Relaxed point defects in PdPtS4 (P21/c)

Each is one defect in a periodic cell, named by the atoms that it adds and removes. Nearby atoms may have rearranged, and its site needn't be the most stable one. Unless it was free, the lattice is the bulk crystal's, which may come from another functional.

One interstitial H atom (HPd8Pt8S32, charge -1), loosely relaxed in r2SCAN+rVV10:
49
Lattice="-5.3318 5.539 -7.7224 -5.3318 -5.539 -7.7224 -10.9072 0 0.106" pbc="T T T"
S -9.971 0.857 -12.591
S -13.999 -2.079 -12.103
S -8.649 -2.021 -12.145
S -15.574 0.685 -12.134
Pd -16.169 -2.683 -11.5
Pt -13.451 0.046 -11.463
Pt -18.877 0.113 -11.512
Pd -10.751 -2.698 -11.366
S -16.758 -0.524 -10.865
S -12.8 2.188 -10.94
S -18.315 2.253 -10.894
S -11.413 -0.625 -10.575
S -15.698 -3.434 -8.325
S -10.23 -3.443 -8.328
S -14.131 -0.678 -8.266
S -8.643 -0.677 -8.349
S -15.695 2.093 -8.255
S -10.227 2.1 -8.35
S -14.106 4.839 -8.334
S -8.635 4.848 -8.342
Pd -10.831 -0.072 -7.768
Pt -13.534 -2.841 -7.709
Pt -8.087 -2.828 -7.715
Pd -5.37 -0.062 -7.717
Pt -13.535 2.704 -7.675
Pt -8.082 2.701 -7.705
Pd -16.267 5.473 -7.681
Pd -10.797 5.463 -7.728
S -12.94 -4.991 -7.111
S -7.505 -4.975 -7.096
S -11.391 -2.226 -7.061
S -5.933 -2.228 -7.126
S -7.528 0.559 -7.065
S -11.38 3.311 -7.067
S -5.931 3.325 -7.092
S -12.963 0.561 -7.041
H -14.847 -4.029 -5.724
S -3.2 -1.99 -4.513
S -8.656 -2.095 -4.432
S -10.246 0.696 -4.418
S -4.817 0.728 -4.409
Pd -5.342 -2.661 -3.922
Pd -10.816 -2.687 -3.782
Pt -8.107 0.057 -3.779
Pt -2.653 0.12 -3.834
S -5.953 -0.559 -3.179
S -11.403 -0.522 -3.156
S -7.575 2.188 -3.104
S -13.001 2.268 -3.129

One interstitial H atom (HPd20Pt20S80, charge +1), relaxed in r2SCAN+rVV10:
121
Lattice="-10.7854 5.539 -7.6694 -5.3318 -11.0781 -7.7224 -11.0289 5.539 7.8814" pbc="T T T"
Pd -16.119 -5.532 -15.383
S -15.588 -4.947 -12.092
S -14.026 -2.139 -12.096
Pt -13.436 -5.555 -11.459
Pd -16.167 -2.784 -11.467
Pt -13.424 -0.003 -11.5
Pd -21.613 -2.777 -11.446
S -11.268 -6.167 -10.897
S -12.832 -3.408 -10.94
S -16.739 -0.616 -10.851
S -18.322 -3.402 -10.838
H -13.144 -3.067 -9.281
S -8.636 -6.16 -8.298
S -10.201 -3.387 -8.286
S -14.105 -0.584 -8.256
S -14.104 -6.164 -8.241
S -15.712 -3.375 -8.23
S -24.996 -0.617 -8.151
S -19.549 -0.62 -8.203
S -15.67 2.174 -8.235
Pt -8.061 -8.305 -7.681
Pt -13.526 -2.763 -7.65
Pt -8.059 -2.764 -7.686
Pd -10.788 0.008 -7.67
Pd -10.789 -5.541 -7.649
Pt -18.981 -2.766 -7.57
Pd -21.701 0.006 -7.561
Pd -16.255 0.016 -7.602
Pt -13.517 2.78 -7.629
S -5.908 -7.695 -7.08
S -7.483 -4.911 -7.061
S -11.364 -7.704 -7.024
S -12.946 -4.927 -7.007
S -16.838 -2.142 -6.964
S -11.35 -2.149 -7.039
S -18.407 0.632 -6.96
S -12.937 0.635 -7.011
S -16.829 3.391 -6.975
S -11.365 3.388 -7.027
S -22.276 -2.152 -6.92
S -23.851 0.629 -6.904
S -14.119 -2.161 -4.463
S -8.674 -7.692 -4.416
S -15.703 -4.948 -4.38
S -10.242 -4.937 -4.413
S -4.791 -4.934 -4.443
S -8.667 -2.153 -4.42
S -15.706 0.61 -4.391
S -10.241 0.608 -4.42
S -14.126 3.384 -4.371
S -8.673 3.392 -4.398
S -15.703 6.143 -4.357
S -19.575 -2.157 -4.314
S -21.149 0.607 -4.281
S -19.577 3.384 -4.306
Pt -13.553 -5.549 -3.766
Pt -8.097 -5.544 -3.797
Pd -16.275 -2.782 -3.782
Pd -10.823 -2.777 -3.795
Pd -5.369 -2.773 -3.825
Pt -13.553 -0.014 -3.813
Pt -8.096 -0.006 -3.804
Pd -10.829 2.759 -3.767
Pd -5.367 2.754 -3.818
Pt -18.999 -0.011 -3.695
Pd -16.276 2.763 -3.73
Pt -19.001 5.531 -3.696
Pt -13.557 5.528 -3.74
Pd -21.712 2.773 -3.624
S -11.407 -6.154 -3.153
S -12.987 -3.392 -3.188
S -7.522 -3.395 -3.176
S -11.411 -0.62 -3.179
S -5.947 -0.614 -3.199
S -7.519 2.136 -3.174
S -18.415 -3.397 -3.079
S -16.843 -0.626 -3.125
S -18.423 2.136 -3.07
S -12.985 2.12 -3.14
S -16.853 4.919 -3.092
S -11.418 4.91 -3.118
S -18.429 7.676 -3.072
S -22.292 4.946 -3.022
S -3.302 -0.616 -0.587
S -4.875 2.161 -0.57
S -15.786 -3.376 -0.468
S -10.339 -3.375 -0.524
S -14.211 -0.62 -0.489
S -8.764 -0.618 -0.541
S -15.785 2.16 -0.466
S -10.336 2.163 -0.511
S -14.212 4.918 -0.479
S -15.791 7.702 -0.463
S -19.658 4.924 -0.431
S -21.239 7.706 -0.412
Pt -13.637 -2.765 0.134
Pt -8.19 -2.763 0.082
Pd -10.915 0.004 0.113
Pd -5.457 0.005 0.058
Pt -13.639 2.771 0.144
Pt -8.184 2.771 0.089
Pd -10.922 5.543 0.137
Pd -16.363 0.002 0.165
Pd -16.365 5.542 0.166
Pt -19.09 8.314 0.191
S -11.491 -2.154 0.745
S -7.613 0.625 0.702
S -2.154 0.627 0.659
S -13.068 0.623 0.764
S -16.94 3.384 0.797
S -11.493 3.381 0.758
S -18.516 6.168 0.815
S -13.079 6.162 0.775
S -10.361 0.61 3.364
S -14.247 3.389 3.409
S -8.791 3.379 3.354
S -15.816 6.142 3.417
Pd -10.943 2.765 4
Pt -13.666 5.535 4.028
S -11.519 4.925 4.629
S -13.095 2.149 4.652
